Relaxed structures from a DFT study of these cases:
- Ga in place of one Si atom in the top plane of the Si-terminated tetragonal WSi2(112) surface
- Ga in place of one Si atom 0.5 Å below the Si-terminated tetragonal WSi2(112) surface
- Ga in place of one Si atom 2.5 Å below the Si-terminated tetragonal WSi2(112) surface
- Ga in place of one Si atom 4.4 Å below the Si-terminated tetragonal WSi2(112) surface

They can include metastable forms, forms that only their symmetry keeps from distorting, and reference structures, such as a clean host or a free molecule. Many lattices were held, and may come from another functional. Learned potentials proposed many of the starting structures, and made any amorphous part.

A slab (1 Ga, 47 Si and 20 W atoms), relaxed in rev-vdW-DF2 with the first 20 atoms held:
68
Lattice="9.1245 0 0 -4.5622 9.0855 0 0 0 24" pbc="T T F"
Si 2.281 3.577 5.5
Si 6.843 3.577 5.5
Si -2.281 8.12 5.5
Si 2.281 8.12 5.5
Si 0 2.423 6.17
Si 4.562 2.423 6.17
Si 0 6.966 6.17
Si 4.562 6.966 6.17
W 2.281 1.302 6.821
W 6.843 1.302 6.821
W -2.281 5.844 6.821
W 2.281 5.844 6.821
Si 0 0.18 7.473
Si 4.562 0.18 7.473
Si 0 4.723 7.473
Si 4.562 4.723 7.473
Si 2.281 3.569 8.143
Si 6.843 3.569 8.143
Si -2.281 8.111 8.143
Si 2.281 8.111 8.143
W -0.001 2.438 8.811
W 4.564 2.439 8.811
W 0 6.979 8.811
W 4.562 6.979 8.811
Si 2.28 1.302 9.419
Si 6.843 1.303 9.42
Si -2.282 5.842 9.419
Si 2.281 5.843 9.419
Si 0.002 0.158 10.111
Si 4.564 0.158 10.111
Si 0.001 4.698 10.113
Si 4.565 4.698 10.113
W 2.281 3.57 10.757
W 6.844 3.568 10.772
W -2.281 8.111 10.752
W 2.282 8.112 10.757
Si -0.001 2.447 11.47
Si 4.563 2.448 11.472
Si 0.001 6.988 11.463
Si 4.562 6.985 11.462
Si 2.282 1.293 12.096
Si 6.844 1.293 12.104
Si -2.279 5.84 12.1
Si 2.282 5.838 12.098
W 0.007 0.158 12.725
W 4.558 0.16 12.724
W 0.005 4.704 12.736
W 4.561 4.705 12.736
Si 2.288 3.547 13.339
Si -2.277 8.091 13.341
Si 2.284 8.092 13.345
Si 6.842 3.556 13.367
Si -0.008 2.455 14.269
Si 4.57 2.46 14.288
Si -0.002 7.016 14.253
Si 4.559 7.011 14.257
W 6.849 1.224 14.654
W 2.285 1.262 14.656
W -2.274 5.844 14.65
W 2.285 5.815 14.654
Si -0.013 0.178 15.346
Si 4.543 0.178 15.344
Si -0.007 4.749 15.357
Si 4.555 4.743 15.36
Si 2.194 3.489 15.833
Si -2.392 8.037 15.849
Si 2.166 8.02 15.852
Ga 6.81 3.44 16.005

A slab (1 Ga, 47 Si and 20 W atoms), relaxed in rev-vdW-DF2 with the first 20 atoms held:
68
Lattice="9.1245 0 0 -4.5622 9.0855 0 0 0 24" pbc="T T F"
Si 2.281 3.577 5.5
Si 6.843 3.577 5.5
Si -2.281 8.12 5.5
Si 2.281 8.12 5.5
Si 0 2.423 6.17
Si 4.562 2.423 6.17
Si 0 6.966 6.17
Si 4.562 6.966 6.17
W 2.281 1.302 6.821
W 6.843 1.302 6.821
W -2.281 5.844 6.821
W 2.281 5.844 6.821
Si 0 0.18 7.473
Si 4.562 0.18 7.473
Si 0 4.723 7.473
Si 4.562 4.723 7.473
Si 2.281 3.569 8.143
Si 6.843 3.569 8.143
Si -2.281 8.111 8.143
Si 2.281 8.111 8.143
W 0 2.435 8.813
W 4.562 2.436 8.814
W -0.001 6.98 8.811
W 4.562 6.982 8.811
Si 2.279 1.299 9.418
Si 6.845 1.298 9.417
Si -2.281 5.844 9.416
Si 2.28 5.844 9.417
Si 0.001 0.158 10.132
Si 4.564 0.154 10.111
Si 0.002 4.698 10.109
Si 4.563 4.7 10.11
W 2.284 3.569 10.756
W 6.841 3.568 10.755
W -2.279 8.111 10.76
W 2.278 8.112 10.761
Si 0.001 2.442 11.464
Si 4.564 2.442 11.461
Si 0.001 6.989 11.465
Si 4.562 6.988 11.454
Si 2.281 1.298 12.101
Si 6.844 1.297 12.096
Si -2.278 5.837 12.095
Si 2.278 5.839 12.094
W 0 0.16 12.743
W 4.562 0.158 12.743
W 0.001 4.7 12.723
W 4.561 4.713 12.727
Si 2.283 3.55 13.344
Si 6.848 3.547 13.344
Si -2.281 8.107 13.341
Si 2.293 8.106 13.355
Si -0.009 6.986 14.24
Si 4.55 6.975 14.2
Si -0.007 2.431 14.261
Si 4.552 2.475 14.251
W 6.806 1.285 14.643
W 2.325 1.28 14.652
W -2.271 5.797 14.655
W 2.277 5.798 14.655
Si -0.027 4.711 15.337
Si 4.531 4.734 15.35
Si 4.54 0.179 15.371
Ga -0.082 0.197 15.607
Si 2.124 3.476 15.847
Si 6.656 3.484 15.849
Si -2.486 8.021 15.79
Si 2.109 8.022 15.825

A slab (1 Ga, 47 Si and 20 W atoms), relaxed in rev-vdW-DF2 with the first 20 atoms held:
68
Lattice="9.1245 0 0 -4.5622 9.0855 0 0 0 24" pbc="T T F"
Si 2.281 3.577 5.5
Si 6.843 3.577 5.5
Si -2.281 8.12 5.5
Si 2.281 8.12 5.5
Si 0 2.423 6.17
Si 4.562 2.423 6.17
Si 0 6.966 6.17
Si 4.562 6.966 6.17
W 2.281 1.302 6.821
W 6.843 1.302 6.821
W -2.281 5.844 6.821
W 2.281 5.844 6.821
Si 0 0.18 7.473
Si 4.562 0.18 7.473
Si 0 4.723 7.473
Si 4.562 4.723 7.473
Si 2.281 3.569 8.143
Si 6.843 3.569 8.143
Si -2.281 8.111 8.143
Si 2.281 8.111 8.143
W 0.002 2.436 8.81
W 4.56 2.436 8.809
W 0.001 6.981 8.809
W 4.561 6.982 8.809
Si 2.281 1.3 9.42
Si 6.843 1.299 9.418
Si -2.282 5.841 9.419
Si 2.281 5.843 9.419
Si 0.002 0.159 10.113
Si 4.563 0.159 10.114
Si 0.002 4.7 10.112
Si 4.564 4.7 10.113
W 6.843 3.567 10.734
W 2.282 3.563 10.753
W -2.281 8.107 10.758
W 2.28 8.115 10.759
Si -0.006 2.453 11.474
Si 4.575 2.453 11.473
Si 0 6.986 11.46
Si 4.565 6.986 11.46
Si 2.281 1.294 12.096
Si 6.846 1.276 12.112
Si -2.28 5.823 12.114
Si 2.282 5.842 12.097
W 0.006 0.157 12.736
W 4.561 0.161 12.737
W 0.042 4.726 12.723
W 4.52 4.726 12.727
Si 2.284 3.547 13.345
Si -2.276 8.088 13.345
Ga 6.86 3.525 13.355
Si 2.283 8.081 13.352
Si 4.537 2.435 14.245
Si 4.551 7.008 14.239
Si -0.013 2.434 14.265
Si -0.006 7.006 14.251
W 6.848 1.198 14.702
W 2.287 1.257 14.664
W -2.278 5.835 14.682
W 2.285 5.8 14.673
Si -0.058 4.737 15.349
Si -0.019 0.17 15.368
Si 4.523 0.169 15.365
Si 4.523 4.759 15.352
Si 6.516 3.438 15.82
Si 2.003 3.463 15.84
Si -2.46 8.017 15.852
Si 2.094 7.993 15.867

A slab (1 Ga, 47 Si and 20 W atoms), relaxed in rev-vdW-DF2 with the first 20 atoms held:
68
Lattice="9.1245 0 0 -4.5622 9.0855 0 0 0 24" pbc="T T F"
Si 2.281 3.577 5.5
Si 6.843 3.577 5.5
Si -2.281 8.12 5.5
Si 2.281 8.12 5.5
Si 0 2.423 6.17
Si 4.562 2.423 6.17
Si 0 6.966 6.17
Si 4.562 6.966 6.17
W 2.281 1.302 6.821
W 6.843 1.302 6.821
W -2.281 5.844 6.821
W 2.281 5.844 6.821
Si 0 0.18 7.473
Si 4.562 0.18 7.473
Si 0 4.723 7.473
Si 4.562 4.723 7.473
Si 2.281 3.569 8.143
Si 6.843 3.569 8.143
Si -2.281 8.111 8.143
Si 2.281 8.111 8.143
W 0 2.432 8.802
W 4.562 2.442 8.765
W -0.001 6.981 8.807
W 4.562 6.977 8.813
Si 2.292 1.308 9.427
Si 6.832 1.308 9.428
Si -2.283 5.842 9.42
Si 2.282 5.842 9.419
Si 0.002 0.157 10.111
Si 4.565 0.153 10.114
Si 0.002 4.702 10.11
Si 4.564 4.678 10.127
W 2.246 3.586 10.752
W 6.878 3.586 10.752
W -2.282 8.111 10.76
W 2.282 8.111 10.759
Si 0.001 2.441 11.464
Ga 4.564 2.42 11.489
Si 0.001 6.98 11.46
Si 4.564 6.987 11.46
Si 2.28 1.287 12.108
Si 6.845 1.287 12.107
Si -2.278 5.838 12.102
Si 2.278 5.838 12.101
W 0 0.158 12.743
W 0 4.701 12.747
W 4.562 0.113 12.767
W 4.563 4.749 12.769
Si 2.299 3.549 13.337
Si 6.835 3.548 13.335
Si -2.276 8.087 13.35
Si 2.287 8.087 13.351
Si -0.013 2.463 14.243
Si -0.014 6.995 14.243
Si 4.547 6.992 14.231
Si 4.55 2.463 14.276
W 2.283 1.256 14.669
W 6.852 1.256 14.668
W -2.275 5.795 14.673
W 2.286 5.798 14.672
Si -0.038 0.194 15.369
Si 4.523 0.187 15.386
Si -0.033 4.731 15.37
Si 4.529 4.735 15.39
Si 2.056 3.461 15.84
Si 6.632 3.46 15.84
Si -2.535 7.998 15.841
Si 2.045 8.004 15.845
